Relaxed structures from a DFT study of N on Si's site next to interstitial O in Si (Fd-3m)

They can include metastable forms, forms that only their symmetry keeps from distorting, and reference structures, such as a clean host or a free molecule. Many lattices were held, and may come from another functional. Learned potentials proposed many of the starting structures, and made any amorphous part.

A supercell with the defect (1 N, 1 O and 215 Si atoms, charge -1), relaxed in r2SCAN:
217
Lattice="16.3327 0 0 0 0 16.3327 0 -16.3327 0" pbc="T T T"
Si 14.246 -1.471 0.382
Si 0.282 -15.784 0.503
Si 6.093 -15.661 0.67
Si 11.486 -15.57 0.683
Si 3.306 -13.02 0.655
Si 8.807 -12.906 0.679
Si 14.246 -12.895 0.703
Si 0.673 -10.21 0.679
Si 6.103 -10.234 0.669
Si 11.551 -10.181 0.684
Si 3.438 -7.518 0.677
Si 8.862 -7.45 0.671
Si 14.299 -7.472 0.676
Si 0.788 -4.836 0.671
Si 6.116 -4.759 0.676
Si 11.657 -4.649 0.653
Si 3.351 -2.064 0.657
Si 8.837 -2.027 0.675
O 15.391 -2.313 1.153
Si 1.867 -0.711 1.909
Si 4.717 -14.312 2.027
Si 15.602 -14.294 2.022
Si 2.021 -11.595 2.028
Si 7.456 -11.565 2.047
Si 4.775 -8.874 2.041
Si 10.198 -8.819 2.044
Si 15.651 -8.842 2.042
Si 7.485 -6.112 2.035
Si 12.946 -6.086 2.022
Si 4.741 -3.394 2.028
Si 10.217 -3.379 2.024
Si 7.469 -0.672 2.036
Si 12.851 -0.571 2.028
Si 10.151 -14.243 2.059
Si 12.905 -11.53 2.058
Si 2.101 -6.178 2.056
Si 15.908 -3.507 2.155
Si 3.294 -15.689 3.309
Si 8.824 -15.645 3.409
Si 14.265 -15.633 3.416
Si 0.653 -12.949 3.385
Si 6.089 -12.945 3.393
Si 11.56 -12.919 3.413
Si 3.395 -10.235 3.389
Si 8.841 -10.206 3.399
Si 14.282 -10.187 3.414
Si 0.692 -7.499 3.408
Si 6.137 -7.498 3.394
Si 11.574 -7.452 3.389
Si 3.431 -4.78 3.412
Si 8.855 -4.75 3.388
Si 14.319 -4.747 3.388
Si 6.108 -2.042 3.391
Si 11.574 -2.02 3.379
Si 0.785 -2.069 3.515
Si 2.018 -14.311 4.737
Si 12.945 -3.382 4.741
Si 4.713 -0.679 4.717
Si 7.46 -14.289 4.766
Si 12.921 -14.279 4.788
Si 4.749 -11.581 4.766
Si 10.203 -11.561 4.77
Si 15.638 -11.578 4.755
Si 2.042 -8.873 4.762
Si 7.489 -8.849 4.766
Si 12.928 -8.817 4.767
Si 4.788 -6.141 4.764
Si 10.21 -6.107 4.761
Si 15.67 -6.121 4.764
Si 2.123 -3.431 4.839
Si 7.49 -3.392 4.752
Si 10.213 -0.67 4.755
Si 15.645 -0.693 4.755
Si 0.666 -15.66 6.119
Si 6.091 -15.66 6.105
Si 11.562 -15.649 6.136
Si 3.385 -12.956 6.112
Si 8.838 -12.931 6.125
Si 14.285 -12.922 6.142
Si 0.675 -10.234 6.122
Si 6.12 -10.214 6.121
Si 11.571 -10.198 6.126
Si 3.408 -7.501 6.115
Si 8.853 -7.483 6.122
Si 14.303 -7.48 6.136
Si 0.694 -4.772 6.144
Si 6.146 -4.769 6.12
Si 11.583 -4.745 6.112
Si 8.857 -2.036 6.115
Si 14.291 -2.04 6.129
Si 3.445 -2.04 6.165
Si 4.747 -14.302 7.484
Si 10.203 -14.288 7.494
Si 15.649 -14.296 7.492
Si 2.031 -11.596 7.487
Si 7.482 -11.57 7.487
Si 12.929 -11.558 7.5
Si 4.764 -8.854 7.486
Si 15.654 -8.872 7.489
Si 10.211 -8.842 7.488
Si 2.053 -6.147 7.488
Si 7.498 -6.126 7.489
Si 12.941 -6.106 7.486
Si 4.802 -3.41 7.499
Si 10.223 -3.39 7.486
Si 15.656 -3.401 7.49
Si 2.038 -0.683 7.487
Si 7.494 -0.676 7.468
Si 12.931 -0.678 7.493
Si 6.118 -12.94 8.841
Si 3.399 -10.227 8.839
Si 8.847 -10.207 8.847
Si 0.685 -7.51 8.841
Si 6.128 -7.489 8.846
Si 11.58 -7.479 8.843
Si 3.416 -4.774 8.839
Si 8.866 -4.763 8.845
Si 6.158 -2.043 8.84
Si 3.394 -15.66 8.856
Si 8.856 -15.655 8.862
Si 14.297 -15.66 8.861
Si 0.677 -12.951 8.867
Si 11.57 -12.929 8.855
Si 14.295 -10.222 8.878
Si 14.299 -4.757 8.86
Si 0.682 -2.043 8.856
Si 11.582 -2.039 8.865
Si 2.029 -14.314 10.235
Si 7.479 -14.294 10.21
Si 12.935 -14.293 10.22
Si 4.761 -11.578 10.207
Si 10.207 -11.565 10.212
Si 15.648 -11.604 10.245
Si 2.044 -8.866 10.205
Si 7.489 -8.847 10.21
Si 12.938 -8.834 10.217
Si 4.77 -6.131 10.21
Si 10.227 -6.119 10.212
Si 15.669 -6.136 10.195
Si 2.056 -3.416 10.197
Si 7.503 -3.404 10.204
Si 12.953 -3.384 10.234
Si 4.78 -0.695 10.186
Si 10.239 -0.672 10.241
Si 15.656 -0.685 10.231
Si 3.427 -2.054 11.543
Si 0.695 -15.692 11.614
Si 6.108 -15.656 11.567
Si 11.625 -15.651 11.627
Si 14.295 -12.985 11.627
Si 3.396 -12.937 11.572
Si 8.844 -12.933 11.568
Si 0.677 -10.214 11.575
Si 6.125 -10.215 11.567
Si 11.575 -10.203 11.57
Si 3.406 -7.503 11.566
Si 8.859 -7.485 11.567
Si 14.299 -7.468 11.577
Si 0.69 -4.776 11.554
Si 6.143 -4.771 11.566
Si 11.583 -4.753 11.576
Si 8.841 -2.034 11.566
Si 14.323 -2.047 11.619
Si 4.734 -14.31 12.938
Si 10.206 -14.288 12.933
Si 2.038 -11.572 12.932
Si 7.48 -11.573 12.935
Si 12.93 -11.569 12.933
Si 4.768 -8.856 12.932
Si 10.221 -8.835 12.937
Si 15.652 -8.843 12.933
Si 2.052 -6.133 12.919
Si 7.502 -6.129 12.932
Si 4.772 -3.418 12.917
Si 10.195 -3.393 12.912
Si 15.749 -3.38 12.941
Si 2.044 -0.778 12.929
Si 7.471 -0.679 12.928
Si 15.657 -14.367 13.019
Si 12.96 -6.088 12.951
Si 13.024 -0.657 13.033
Si 3.354 -15.691 14.27
Si 8.821 -15.637 14.287
Si 0.672 -12.929 14.292
Si 6.096 -12.937 14.284
Si 11.534 -12.895 14.288
Si 3.395 -10.212 14.292
Si 8.842 -10.197 14.288
Si 14.287 -10.204 14.294
Si 0.678 -7.477 14.29
Si 6.139 -7.497 14.287
Si 11.586 -7.458 14.292
Si 3.421 -4.786 14.285
Si 8.854 -4.753 14.293
Si 14.336 -4.696 14.285
Si 0.654 -1.997 14.347
Si 6.109 -2.044 14.29
Si 11.53 -2.005 14.251
Si 14.35 -15.659 14.555
Si 1.892 -14.422 15.632
Si 4.782 -6.141 15.641
Si 2.039 -3.416 15.585
Si 7.481 -3.396 15.649
Si 13.004 -3.219 15.58
Si 4.728 -0.692 15.648
Si 10.185 -0.652 15.646
Si 7.456 -14.285 15.653
Si 12.874 -14.227 15.668
Si 4.709 -11.613 15.654
Si 15.636 -11.571 15.659
Si 10.185 -11.545 15.66
Si 2.038 -8.846 15.653
Si 7.489 -8.846 15.655
Si 12.93 -8.835 15.654
Si 10.259 -6.066 15.658
Si 15.659 -6.102 15.658
N 15.127 -0.107 15.979
